Relaxed structures from a DFT study of interstitial Na at the Si core of the basal 30° Shockley partial in SiC (P63mc)

They can include metastable forms and reference structures, such as a clean host or a free molecule. Learned potentials proposed many of the starting structures, and made any amorphous part.

The defect in the dipole's cell (C448NaSi448, charge -1), relaxed in r2SCAN:
897
Lattice="19.1785 -20.1684 -0.681 18.2296 20.1684 0.7312 0 0 12.3107" pbc="T T T"
Si 11.866 0.266 0.043
Si 20.81 -2.199 0.131
C 15.393 -0.33 0.084
Si 27.62 0.614 0.146
C 17.273 -17.956 0.194
Si 20.836 -17.332 0.194
C 20.894 -5.354 0.241
Si 19.101 -4.73 0.228
C 19.048 -2.834 0.157
C 24.433 -2.798 0.176
Si 15.488 -2.219 0.192
Si 26.212 -2.149 0.201
C 15.556 -15.432 0.292
C 20.891 -15.441 0.251
Si 19.117 -14.812 0.265
C 19.146 -12.913 0.3
C 24.505 -12.927 0.319
Si 15.591 -12.289 0.334
Si 20.929 -12.293 0.298
C 15.594 -10.402 0.329
C 20.933 -10.398 0.305
Si 17.371 -9.773 0.305
Si 22.714 -9.767 0.325
C 17.361 -7.879 0.284
C 22.704 -7.863 0.317
Si 15.582 -7.261 0.299
Si 20.916 -7.247 0.283
C 15.561 -5.375 0.271
Si 13.78 -4.756 0.311
Si 24.472 -4.701 0.275
C 13.74 -2.863 0.274
Si 10.248 -2.316 0.334
C 13.811 -12.901 0.373
C 10.258 -10.389 0.429
C 26.289 -10.405 0.385
Si 12.039 -9.773 0.379
C 12.033 -7.891 0.357
Si 10.253 -7.284 0.417
Si 26.283 -7.22 0.393
C 10.248 -5.413 0.42
C 26.28 -5.305 0.36
Si 28.071 -9.773 0.452
C 28.066 -7.859 0.478
Si 8.478 -4.783 0.494
C 8.486 -2.906 0.532
C 31.683 -5.362 0.603
Si 29.91 -4.728 0.562
Si 4.997 -2.219 0.647
Si 8.664 0.25 0.588
C 3.22 -2.845 0.664
C 29.98 -2.833 0.659
Si 31.786 -2.193 0.713
C 5.074 -0.328 0.744
Si 3.325 0.316 0.773
Si 35.428 0.327 0.841
C 31.905 -0.301 0.86
C 3.427 2.203 0.87
Si 7.049 2.786 0.933
Si 30.187 0.357 0.963
C 8.848 2.115 0.984
C 30.212 2.251 1.044
Si 33.746 2.849 0.968
C 7.092 4.685 0.995
Si 5.303 5.335 0.965
Si 7.113 7.856 1.044
Si 10.696 5.294 1.121
Si 32.026 5.376 1.078
C 10.691 7.211 1.126
Si 28.497 2.993 1.16
C 28.495 4.839 1.17
Si 26.713 5.425 1.242
C 26.711 7.3 1.234
Si 12.473 7.85 1.207
Si 28.493 7.907 1.176
C 12.466 9.751 1.216
Si 24.927 10.401 1.228
C 24.928 12.281 1.222
C 25 2.254 1.311
Si 12.521 2.785 1.349
C 12.497 4.683 1.256
C 23.181 4.753 1.32
Si 16.075 5.349 1.325
Si 21.403 5.373 1.341
C 16.053 7.245 1.283
C 21.384 7.264 1.309
Si 17.828 7.875 1.304
Si 23.154 7.898 1.284
C 17.819 9.764 1.292
C 23.15 9.776 1.265
Si 14.25 10.386 1.261
Si 19.597 10.399 1.291
C 14.257 12.286 1.282
C 19.604 12.291 1.298
Si 12.478 12.913 1.25
Si 17.829 12.915 1.307
Si 23.158 12.91 1.268
C 17.854 14.803 1.34
C 23.174 14.791 1.299
Si 16.085 15.437 1.341
Si 21.41 15.432 1.335
Si 25.08 0.357 1.425
C 14.339 2.189 1.417
C 19.702 2.216 1.421
Si 17.913 2.838 1.421
Si 23.222 2.868 1.367
C 17.864 4.726 1.356
C 16.136 17.332 1.404
Si 17.927 17.967 1.418
C 23.348 -0.296 1.514
Si 19.8 0.322 1.528
C 18.006 19.859 1.495
C 18.055 -0.322 1.57
Si 14.448 0.298 1.596
C 19.933 -17.959 1.719
Si 18.17 -17.327 1.742
C 16.391 -2.846 1.731
C 21.729 -2.822 1.69
Si 18.145 -2.21 1.683
Si 23.498 -2.182 1.683
C 12.661 -0.352 1.691
C 18.22 -15.438 1.798
Si 16.452 -14.807 1.831
Si 21.794 -14.818 1.8
C 21.823 -12.916 1.835
Si 18.257 -12.292 1.843
C 18.262 -10.401 1.843
Si 20.039 -9.77 1.84
C 14.694 -7.88 1.847
C 20.029 -7.872 1.824
Si 18.246 -7.254 1.816
C 18.223 -5.365 1.779
C 23.58 -5.335 1.815
Si 16.438 -4.74 1.792
Si 21.779 -4.72 1.773
C 27.214 -2.723 1.816
Si 12.826 -2.234 1.805
C 16.477 -12.912 1.865
Si 12.932 -12.272 1.921
Si 23.609 -12.298 1.855
C 12.93 -10.394 1.91
C 23.611 -10.397 1.87
Si 14.705 -9.771 1.87
Si 25.393 -9.765 1.915
C 25.386 -7.851 1.92
Si 12.913 -7.266 1.883
Si 23.596 -7.234 1.859
C 12.893 -5.379 1.866
Si 11.112 -4.757 1.942
Si 27.194 -4.663 1.904
C 11.066 -2.832 1.948
Si 9.366 -9.773 1.976
C 9.362 -7.898 1.961
Si 7.589 -7.275 2.021
Si 28.966 -7.234 2.037
C 7.597 -5.401 2.043
C 28.976 -5.328 2.06
Si 5.838 -4.749 2.103
Si 7.664 -2.257 2.114
Si 32.59 -4.728 2.168
C 5.875 -2.857 2.16
C 32.648 -2.831 2.245
Si 2.349 -2.206 2.214
Si 29.061 -2.159 2.171
C 7.826 -0.367 2.191
Si 34.445 -2.199 2.275
C 2.421 -0.314 2.29
Si 0.669 0.323 2.316
Si 6.023 0.29 2.272
C 34.534 -0.307 2.373
Si 32.785 0.336 2.419
Si 27.643 0.563 2.43
C 6.126 2.175 2.44
Si 4.343 2.82 2.426
C 29.282 -0.292 2.487
C 32.853 2.222 2.505
C 4.397 4.713 2.488
Si 9.779 2.727 2.614
Si 31.108 2.871 2.581
C 9.792 4.646 2.624
C 31.131 4.758 2.624
Si 8 5.307 2.559
C 8.011 7.221 2.588
C 27.621 2.387 2.722
Si 29.381 5.429 2.7
C 29.382 7.303 2.708
Si 9.793 7.846 2.655
C 9.788 9.753 2.68
Si 11.57 10.388 2.747
Si 25.849 2.927 2.826
C 25.826 4.796 2.798
Si 13.393 5.327 2.797
Si 24.053 5.399 2.844
C 13.376 7.229 2.761
C 18.721 7.255 2.849
C 24.044 7.283 2.821
Si 15.154 7.864 2.811
Si 20.493 7.885 2.845
Si 25.82 7.906 2.779
C 15.145 9.756 2.807
C 20.486 9.77 2.829
C 25.816 9.779 2.759
Si 16.926 10.393 2.828
Si 22.262 10.404 2.809
C 11.57 12.296 2.774
C 16.933 12.289 2.842
C 22.268 12.29 2.81
Si 15.156 12.912 2.831
Si 20.496 12.916 2.838
C 11.606 2.135 2.89
C 22.351 2.231 2.922
Si 15.235 2.824 2.945
Si 20.571 2.849 2.946
C 15.19 4.713 2.865
C 20.525 4.736 2.891
Si 18.743 5.361 2.888
C 15.183 14.803 2.865
C 20.517 14.8 2.869
Si 18.751 15.436 2.888
C 18.796 17.329 2.946
C 26.046 -0.249 2.988
Si 22.438 0.338 3.033
C 17.034 2.206 2.969
C 15.4 -0.335 3.127
C 20.694 -0.311 3.083
Si 17.143 0.311 3.083
C 19.047 -2.834 3.236
Si 20.809 -2.199 3.207
C 17.275 -17.955 3.273
Si 20.838 -17.333 3.27
C 20.892 -15.441 3.329
Si 19.118 -14.812 3.342
C 15.561 -5.376 3.345
C 20.893 -5.354 3.318
Si 19.101 -4.73 3.306
C 13.741 -2.867 3.331
C 24.447 -2.788 3.254
Si 15.487 -2.223 3.256
Si 26.234 -2.122 3.276
Si 11.789 0.255 3.291
C 15.558 -15.431 3.37
C 19.146 -12.913 3.377
C 24.503 -12.925 3.397
Si 15.592 -12.288 3.41
Si 20.929 -12.293 3.375
C 15.595 -10.402 3.404
C 20.933 -10.398 3.382
Si 17.371 -9.773 3.382
Si 22.714 -9.767 3.402
C 12.033 -7.891 3.434
C 17.361 -7.879 3.36
C 22.704 -7.863 3.393
Si 15.582 -7.262 3.376
Si 20.916 -7.247 3.36
C 26.282 -5.302 3.433
Si 13.781 -4.758 3.383
Si 24.477 -4.694 3.351
C 13.812 -12.9 3.451
C 10.258 -10.386 3.508
C 26.289 -10.406 3.463
Si 12.039 -9.772 3.455
Si 28.07 -9.773 3.53
Si 10.253 -7.286 3.485
Si 26.284 -7.218 3.468
C 10.247 -5.415 3.49
C 28.065 -7.86 3.556
Si 8.475 -4.789 3.583
Si 29.898 -4.707 3.633
C 8.473 -2.917 3.643
Si 10.227 -2.315 3.595
C 31.675 -5.355 3.68
C 3.221 -2.845 3.735
C 29.943 -2.81 3.709
Si 4.999 -2.219 3.717
Si 31.759 -2.187 3.786
C 5.083 -0.327 3.787
Si 3.329 0.315 3.831
Si 8.591 0.264 3.836
C 31.872 -0.295 3.945
Si 35.431 0.327 3.922
C 3.429 2.202 3.945
Si 30.125 0.361 4.023
Si 7.034 2.802 4.019
Si 33.749 2.849 4.047
Si 5.3 5.339 4.043
C 8.813 2.139 4.081
C 30.209 2.247 4.119
C 7.084 4.695 4.074
Si 7.112 7.856 4.121
C 10.217 -0.506 4.156
Si 28.488 2.955 4.232
C 28.491 4.82 4.247
Si 10.698 5.295 4.195
Si 32.028 5.378 4.156
C 10.692 7.211 4.202
C 12.503 4.688 4.327
Si 26.716 5.422 4.318
C 26.712 7.299 4.311
Si 12.473 7.849 4.284
Si 28.492 7.911 4.255
C 12.466 9.751 4.294
C 23.15 9.777 4.343
Si 14.249 10.387 4.339
Si 24.927 10.402 4.305
C 24.929 12.282 4.299
Si 12.474 12.918 4.328
Si 23.159 12.911 4.344
C 24.989 2.263 4.382
Si 12.534 2.795 4.42
Si 23.216 2.871 4.439
C 17.862 4.725 4.434
C 23.178 4.756 4.397
Si 16.073 5.347 4.403
Si 21.401 5.375 4.417
C 16.052 7.244 4.361
C 21.383 7.266 4.386
Si 17.827 7.875 4.382
Si 23.154 7.899 4.361
C 17.818 9.764 4.37
Si 19.597 10.399 4.369
C 14.254 12.288 4.36
C 19.604 12.291 4.376
Si 17.829 12.915 4.386
C 17.855 14.802 4.418
C 23.174 14.792 4.372
Si 16.086 15.437 4.42
Si 21.41 15.432 4.411
Si 25.089 0.372 4.48
C 14.355 2.191 4.489
C 19.698 2.216 4.499
Si 17.91 2.836 4.499
C 16.139 17.331 4.484
Si 17.928 17.967 4.497
C 18.034 -0.321 4.648
C 23.346 -0.29 4.575
Si 19.786 0.321 4.604
C 18.008 19.859 4.576
Si 23.495 -2.175 4.75
C 12.846 -0.368 4.747
Si 14.533 0.297 4.658
C 19.937 -17.959 4.797
Si 18.172 -17.328 4.82
Si 21.779 -4.719 4.848
C 16.379 -2.843 4.808
C 21.728 -2.822 4.764
Si 18.136 -2.21 4.76
C 18.22 -15.438 4.876
Si 16.452 -14.807 4.91
Si 21.791 -14.814 4.878
C 16.476 -12.911 4.943
C 21.822 -12.914 4.913
Si 18.257 -12.292 4.92
Si 23.608 -12.298 4.933
C 18.261 -10.401 4.921
C 23.611 -10.398 4.948
Si 14.71 -9.777 4.948
Si 20.039 -9.771 4.918
C 14.705 -7.892 4.925
C 20.028 -7.873 4.9
Si 18.244 -7.255 4.893
Si 23.595 -7.235 4.934
C 12.927 -5.418 4.944
C 18.219 -5.365 4.856
C 23.58 -5.337 4.888
Si 16.433 -4.738 4.869
C 27.199 -2.735 4.888
Si 12.871 -2.261 4.879
Si 12.932 -12.271 4.999
C 12.93 -10.393 4.988
Si 25.393 -9.765 4.991
C 9.365 -7.889 5.04
C 25.386 -7.851 4.995
Si 12.93 -7.286 4.961
Si 11.153 -4.837 5.016
Si 27.188 -4.665 4.979
C 11.166 -3.008 5.018
Si 9.367 -9.768 5.055
Si 7.588 -7.276 5.1
Si 28.965 -7.231 5.113
C 7.589 -5.405 5.124
C 28.973 -5.325 5.134
Si 5.828 -4.755 5.181
Si 32.587 -4.726 5.242
C 5.843 -2.87 5.24
Si 7.601 -2.249 5.196
Si 29.025 -2.151 5.227
C 32.639 -2.83 5.314
Si 2.357 -2.206 5.292
Si 34.44 -2.198 5.349
C 7.614 -0.358 5.291
C 2.44 -0.314 5.367
C 34.53 -0.306 5.447
Si 0.678 0.322 5.393
Si 5.927 0.306 5.364
C 29.166 -0.265 5.52
Si 32.78 0.337 5.482
C 6.102 2.188 5.52
Si 4.333 2.831 5.506
C 32.851 2.222 5.581
Si 31.105 2.87 5.649
C 4.391 4.721 5.566
Si 8.002 5.308 5.636
Si 9.797 2.74 5.682
C 9.798 4.653 5.701
C 31.131 4.757 5.699
C 8.011 7.221 5.666
Si 9.793 7.845 5.732
C 27.588 2.392 5.764
Si 29.381 5.43 5.766
C 13.375 7.227 5.84
C 29.383 7.304 5.783
C 9.788 9.753 5.758
C 25.816 9.781 5.836
Si 11.57 10.389 5.824
C 10.243 -0.515 5.895
C 11.637 2.154 5.95
Si 25.831 2.94 5.887
C 15.188 4.712 5.946
C 25.819 4.804 5.875
Si 13.391 5.324 5.879
Si 24.048 5.404 5.92
C 18.721 7.255 5.927
C 24.042 7.287 5.899
Si 15.153 7.863 5.888
Si 20.493 7.885 5.923
Si 25.819 7.908 5.855
C 15.144 9.757 5.884
C 20.486 9.77 5.907
Si 16.926 10.393 5.906
Si 22.263 10.404 5.886
C 11.569 12.297 5.851
C 16.932 12.289 5.919
C 22.269 12.292 5.887
Si 15.154 12.914 5.909
Si 20.496 12.916 5.915
C 15.181 14.804 5.942
C 20.519 14.801 5.947
C 25.935 -0.284 6.013
C 22.35 2.231 5.998
Si 15.232 2.822 6.026
Si 20.57 2.85 6.023
C 20.524 4.737 5.968
Si 18.743 5.361 5.965
Si 18.752 15.437 5.966
C 18.801 17.33 6.025
Si 22.431 0.338 6.096
Si 27.583 0.568 6.057
C 17.032 2.206 6.052
C 15.392 -0.33 6.239
C 20.69 -0.313 6.154
Si 11.866 0.266 6.198
Si 17.14 0.312 6.181
C 17.272 -17.955 6.35
Si 20.837 -17.332 6.35
C 19.043 -2.836 6.309
C 24.423 -2.802 6.331
Si 15.488 -2.219 6.347
Si 20.802 -2.201 6.278
Si 26.197 -2.138 6.324
C 15.556 -15.432 6.448
C 20.891 -15.441 6.407
Si 19.117 -14.812 6.42
C 17.361 -7.879 6.439
Si 20.915 -7.249 6.436
C 15.561 -5.375 6.426
C 20.892 -5.356 6.393
Si 19.099 -4.731 6.382
Si 24.468 -4.704 6.428
C 13.74 -2.863 6.429
C 13.811 -12.901 6.529
C 19.146 -12.913 6.455
C 24.505 -12.927 6.474
Si 15.591 -12.289 6.489
Si 20.929 -12.293 6.453
C 15.594 -10.402 6.484
C 20.933 -10.399 6.46
C 26.289 -10.405 6.54
Si 12.039 -9.773 6.534
Si 17.371 -9.774 6.46
Si 22.713 -9.768 6.479
C 12.033 -7.891 6.512
C 22.703 -7.865 6.469
Si 15.582 -7.261 6.454
Si 26.282 -7.22 6.544
C 26.276 -5.306 6.509
Si 13.78 -4.756 6.466
Si 10.248 -2.316 6.49
C 10.258 -10.389 6.585
Si 28.071 -9.773 6.607
C 28.065 -7.858 6.633
Si 10.253 -7.284 6.573
C 10.249 -5.413 6.576
Si 8.478 -4.783 6.649
Si 29.897 -4.705 6.702
C 8.486 -2.906 6.688
Si 8.664 0.25 6.743
C 31.673 -5.352 6.756
C 3.22 -2.846 6.819
C 29.938 -2.803 6.768
Si 4.998 -2.219 6.803
Si 31.758 -2.189 6.854
C 5.074 -0.328 6.899
Si 3.326 0.316 6.929
C 31.872 -0.296 7.004
Si 35.426 0.327 6.996
C 3.427 2.203 7.026
Si 30.139 0.354 7.078
C 8.848 2.115 7.139
Si 7.049 2.786 7.088
Si 33.745 2.849 7.123
Si 5.304 5.335 7.121
C 30.198 2.247 7.188
C 7.092 4.685 7.151
Si 32.025 5.375 7.232
Si 7.113 7.856 7.199
Si 28.486 2.993 7.285
C 28.491 4.839 7.318
Si 10.696 5.294 7.276
C 10.692 7.211 7.281
Si 28.492 7.907 7.332
C 12.497 4.683 7.412
Si 26.71 5.427 7.395
C 16.053 7.245 7.439
C 26.71 7.301 7.389
Si 12.472 7.85 7.362
Si 23.153 7.899 7.439
C 12.466 9.752 7.372
C 17.818 9.764 7.447
C 23.149 9.777 7.421
Si 14.249 10.388 7.417
Si 19.597 10.4 7.447
Si 24.927 10.401 7.383
C 14.253 12.289 7.437
C 24.928 12.281 7.378
Si 12.473 12.92 7.405
Si 23.158 12.91 7.424
Si 25.027 0.361 7.54
C 24.987 2.258 7.454
Si 12.521 2.785 7.504
Si 23.213 2.872 7.517
C 17.863 4.726 7.511
C 23.177 4.756 7.474
Si 16.075 5.349 7.481
Si 21.4 5.375 7.495
C 21.383 7.265 7.464
Si 17.827 7.876 7.459
C 19.603 12.292 7.453
Si 17.828 12.915 7.463
C 17.854 14.803 7.495
C 23.174 14.791 7.454
Si 16.084 15.438 7.496
Si 21.41 15.432 7.491
C 14.339 2.189 7.572
C 19.702 2.216 7.577
Si 17.913 2.838 7.577
C 16.135 17.332 7.559
Si 17.926 17.967 7.573
C 18.053 -0.322 7.726
C 23.312 -0.3 7.657
Si 19.797 0.321 7.683
C 18.005 19.859 7.651
C 21.71 -2.828 7.84
Si 18.144 -2.211 7.838
Si 23.466 -2.185 7.817
C 12.662 -0.352 7.846
Si 14.448 0.298 7.752
C 19.933 -17.958 7.875
Si 18.17 -17.327 7.896
C 18.223 -5.365 7.934
Si 16.438 -4.74 7.947
Si 21.772 -4.724 7.925
C 16.39 -2.847 7.886
C 27.195 -2.74 7.946
C 18.219 -15.438 7.953
Si 16.452 -14.808 7.987
Si 21.795 -14.818 7.955
C 16.477 -12.912 8.02
C 21.823 -12.916 7.991
Si 18.257 -12.292 7.998
Si 23.609 -12.298 8.01
C 18.261 -10.401 7.998
C 23.61 -10.397 8.025
Si 14.704 -9.772 8.026
Si 20.039 -9.771 7.995
C 14.694 -7.88 8.003
C 20.029 -7.873 7.979
Si 12.913 -7.266 8.039
Si 18.246 -7.255 7.971
Si 23.593 -7.241 8.011
C 12.893 -5.379 8.022
C 23.573 -5.345 7.965
Si 12.826 -2.234 7.961
Si 12.93 -12.275 8.077
C 12.929 -10.396 8.065
Si 9.365 -9.773 8.132
Si 25.393 -9.766 8.069
C 9.362 -7.898 8.117
C 25.385 -7.852 8.073
Si 11.112 -4.757 8.098
Si 27.189 -4.675 8.05
C 11.066 -2.832 8.104
Si 7.589 -7.275 8.177
Si 28.966 -7.231 8.19
C 7.597 -5.401 8.199
C 28.975 -5.322 8.209
Si 5.838 -4.749 8.258
Si 32.585 -4.725 8.319
C 5.876 -2.857 8.316
Si 7.664 -2.257 8.27
Si 29.049 -2.166 8.299
C 7.826 -0.367 8.347
Si 27.599 0.616 8.341
C 32.635 -2.827 8.389
Si 2.349 -2.206 8.369
Si 34.438 -2.198 8.424
C 2.421 -0.314 8.445
Si 6.024 0.29 8.428
C 34.522 -0.306 8.523
Si 0.669 0.323 8.47
C 29.224 -0.274 8.628
Si 32.769 0.338 8.561
C 6.127 2.175 8.595
Si 4.344 2.82 8.582
C 4.397 4.714 8.643
C 32.845 2.221 8.657
Si 31.098 2.867 8.726
Si 8 5.307 8.714
C 8.011 7.221 8.743
C 27.607 2.383 8.848
Si 9.779 2.727 8.769
C 9.792 4.646 8.78
C 31.127 4.753 8.776
Si 9.793 7.846 8.81
C 9.788 9.754 8.836
C 25.822 4.797 8.95
Si 29.375 5.42 8.853
C 13.376 7.23 8.916
C 29.38 7.297 8.864
Si 25.819 7.905 8.934
C 25.815 9.778 8.915
Si 11.57 10.389 8.901
C 11.57 12.298 8.929
C 11.606 2.135 9.046
Si 25.84 2.931 8.968
C 15.19 4.713 9.02
C 20.525 4.736 9.046
Si 13.393 5.327 8.953
Si 18.743 5.361 9.043
Si 24.05 5.401 8.998
C 18.721 7.254 9.005
C 24.043 7.284 8.976
Si 15.154 7.864 8.966
Si 20.493 7.885 9.001
C 15.145 9.757 8.962
C 20.486 9.77 8.984
Si 16.926 10.394 8.984
Si 22.262 10.404 8.964
C 16.932 12.29 8.997
C 22.267 12.29 8.965
Si 15.154 12.914 8.986
Si 20.495 12.916 8.993
C 15.179 14.806 9.019
C 20.517 14.8 9.024
Si 18.75 15.436 9.043
C 25.986 -0.251 9.054
C 17.035 2.206 9.126
C 22.353 2.231 9.079
Si 15.236 2.823 9.101
Si 20.571 2.849 9.102
C 18.796 17.329 9.101
C 20.692 -0.313 9.242
Si 17.145 0.311 9.24
Si 22.433 0.338 9.188
Si 26.128 -2.196 9.341
C 15.401 -0.335 9.284
C 17.272 -17.955 9.426
Si 20.837 -17.333 9.425
C 19.044 -2.835 9.392
C 24.388 -2.816 9.396
Si 15.488 -2.222 9.412
Si 20.804 -2.201 9.364
Si 11.789 0.255 9.447
C 15.556 -15.432 9.525
C 20.891 -15.441 9.484
Si 19.117 -14.812 9.497
C 19.146 -12.913 9.533
Si 20.929 -12.293 9.531
C 20.933 -10.399 9.538
Si 17.371 -9.774 9.537
C 17.362 -7.879 9.516
C 22.704 -7.865 9.549
Si 15.582 -7.262 9.532
Si 20.915 -7.249 9.516
C 15.562 -5.376 9.501
C 20.892 -5.355 9.474
Si 13.781 -4.758 9.539
Si 19.099 -4.731 9.462
Si 24.46 -4.718 9.504
C 13.741 -2.867 9.487
C 13.811 -12.902 9.606
C 24.503 -12.924 9.552
Si 15.591 -12.289 9.565
C 15.594 -10.403 9.559
C 26.289 -10.404 9.618
Si 12.038 -9.774 9.61
Si 22.713 -9.768 9.558
C 12.033 -7.892 9.589
Si 10.252 -7.286 9.641
Si 26.282 -7.221 9.622
C 10.247 -5.416 9.646
C 26.276 -5.303 9.587
C 10.257 -10.388 9.663
Si 28.071 -9.772 9.684
C 28.066 -7.857 9.71
Si 8.475 -4.79 9.738
C 31.675 -5.354 9.834
Si 29.899 -4.711 9.784
C 8.474 -2.917 9.798
Si 10.227 -2.315 9.75
C 3.22 -2.845 9.891
C 29.945 -2.805 9.861
Si 4.999 -2.219 9.872
Si 31.764 -2.187 9.936
C 5.082 -0.327 9.943
Si 3.329 0.316 9.986
Si 8.591 0.264 9.991
C 31.867 -0.296 10.095
Si 35.427 0.327 10.072
C 3.429 2.203 10.1
Si 30.138 0.375 10.189
C 8.813 2.139 10.236
Si 7.034 2.802 10.174
Si 33.745 2.848 10.199
C 7.084 4.696 10.23
Si 5.3 5.34 10.199
C 10.217 -0.506 10.311
C 30.207 2.248 10.274
Si 32.025 5.375 10.309
Si 7.112 7.856 10.277
Na 27.631 -0.606 10.39
Si 28.478 2.928 10.385
C 28.484 4.8 10.401
Si 10.698 5.295 10.351
C 10.692 7.211 10.357
Si 12.473 7.85 10.439
Si 28.491 7.908 10.409
C 12.466 9.751 10.449
C 24.998 2.269 10.538
C 12.503 4.688 10.483
Si 26.713 5.416 10.473
C 16.052 7.244 10.516
C 21.384 7.265 10.542
C 26.711 7.295 10.466
Si 17.827 7.875 10.537
Si 23.154 7.898 10.517
C 17.818 9.764 10.525
C 23.15 9.777 10.498
Si 14.249 10.387 10.494
Si 19.597 10.399 10.525
Si 24.927 10.402 10.46
C 14.254 12.289 10.515
C 19.603 12.291 10.531
C 24.929 12.282 10.454
Si 12.474 12.918 10.483
Si 17.828 12.915 10.541
Si 23.158 12.91 10.499
C 23.174 14.792 10.527
Si 25.082 0.387 10.626
C 14.355 2.191 10.644
Si 12.534 2.795 10.575
Si 23.219 2.873 10.596
C 17.863 4.725 10.59
C 23.18 4.756 10.552
Si 16.074 5.347 10.559
Si 21.402 5.375 10.573
C 17.854 14.803 10.573
Si 16.084 15.437 10.573
Si 21.41 15.432 10.566
C 16.135 17.332 10.635
C 23.356 -0.294 10.733
C 19.701 2.215 10.656
Si 17.911 2.836 10.656
Si 17.926 17.967 10.65
C 18.005 19.859 10.729
C 18.038 -0.32 10.807
Si 14.533 0.297 10.814
Si 19.791 0.321 10.764
C 21.726 -2.822 10.923
Si 18.138 -2.209 10.918
Si 23.489 -2.179 10.916
C 12.846 -0.368 10.903
C 19.936 -17.96 10.951
Si 18.171 -17.329 10.973
C 18.219 -15.438 11.031
Si 21.791 -14.814 11.034
Si 18.244 -7.254 11.049
C 18.22 -5.364 11.013
C 23.577 -5.341 11.049
Si 16.433 -4.738 11.025
Si 21.777 -4.721 11.006
C 16.38 -2.843 10.965
Si 12.871 -2.261 11.035
Si 16.451 -14.807 11.064
C 16.476 -12.911 11.098
C 21.822 -12.914 11.069
Si 18.257 -12.292 11.076
Si 23.608 -12.298 11.089
C 12.93 -10.395 11.143
C 18.261 -10.401 11.076
C 23.611 -10.397 11.104
Si 14.709 -9.778 11.103
Si 20.039 -9.771 11.073
Si 25.394 -9.765 11.148
C 14.705 -7.893 11.08
C 20.028 -7.872 11.057
Si 12.93 -7.286 11.116
Si 23.594 -7.239 11.092
C 12.927 -5.418 11.099
Si 27.188 -4.676 11.139
C 27.198 -2.76 11.055
Si 12.93 -12.274 11.153
Si 9.367 -9.769 11.21
C 9.365 -7.89 11.195
C 25.387 -7.85 11.153
Si 11.153 -4.837 11.172
C 11.166 -3.008 11.173
Si 7.588 -7.276 11.255
Si 28.967 -7.233 11.269
C 7.589 -5.405 11.279
C 28.978 -5.325 11.292
Si 5.828 -4.755 11.337
Si 32.589 -4.729 11.397
C 5.843 -2.87 11.395
Si 2.356 -2.206 11.447
Si 7.601 -2.249 11.351
C 7.614 -0.358 11.446
C 32.642 -2.831 11.468
Si 29.112 -2.225 11.458
Si 34.443 -2.199 11.502
C 2.439 -0.314 11.522
Si 0.677 0.322 11.547
Si 5.927 0.306 11.519
C 34.532 -0.307 11.599
Si 32.786 0.337 11.639
C 6.102 2.188 11.676
C 32.85 2.222 11.735
Si 4.333 2.831 11.661
C 4.391 4.721 11.721
C 29.222 -0.261 11.765
Si 9.797 2.74 11.837
Si 31.105 2.872 11.809
Si 8.002 5.308 11.791
C 8.011 7.221 11.821
C 9.798 4.653 11.856
C 31.129 4.756 11.854
Si 29.377 5.421 11.921
C 29.381 7.297 11.937
Si 9.793 7.845 11.888
C 9.788 9.753 11.913
C 27.6 2.383 11.951
C 25.822 4.8 12.032
Si 13.391 5.324 12.034
C 13.375 7.227 11.995
Si 15.153 7.863 12.043
Si 25.82 7.906 12.011
C 15.145 9.756 12.039
C 25.817 9.78 11.992
Si 11.57 10.388 11.979
Si 22.263 10.404 12.042
C 11.571 12.296 12.007
C 22.268 12.292 12.042
C 10.243 -0.515 12.05
C 11.637 2.154 12.105
Si 25.839 2.935 12.056
C 15.188 4.712 12.101
C 20.527 4.736 12.124
Si 18.744 5.36 12.12
Si 24.051 5.402 12.077
C 18.722 7.254 12.082
C 24.043 7.285 12.054
Si 20.494 7.885 12.079
C 20.487 9.77 12.062
Si 16.926 10.393 12.061
C 16.933 12.289 12.074
Si 15.155 12.913 12.064
Si 20.496 12.916 12.071
C 15.182 14.804 12.097
C 20.519 14.801 12.102
Si 18.752 15.437 12.121
C 25.99 -0.27 12.183
C 17.032 2.206 12.207
C 22.359 2.23 12.156
Si 15.232 2.822 12.181
Si 20.575 2.849 12.18
C 18.799 17.33 12.178
C 20.704 -0.311 12.315
Si 17.14 0.312 12.337
Si 22.451 0.338 12.264
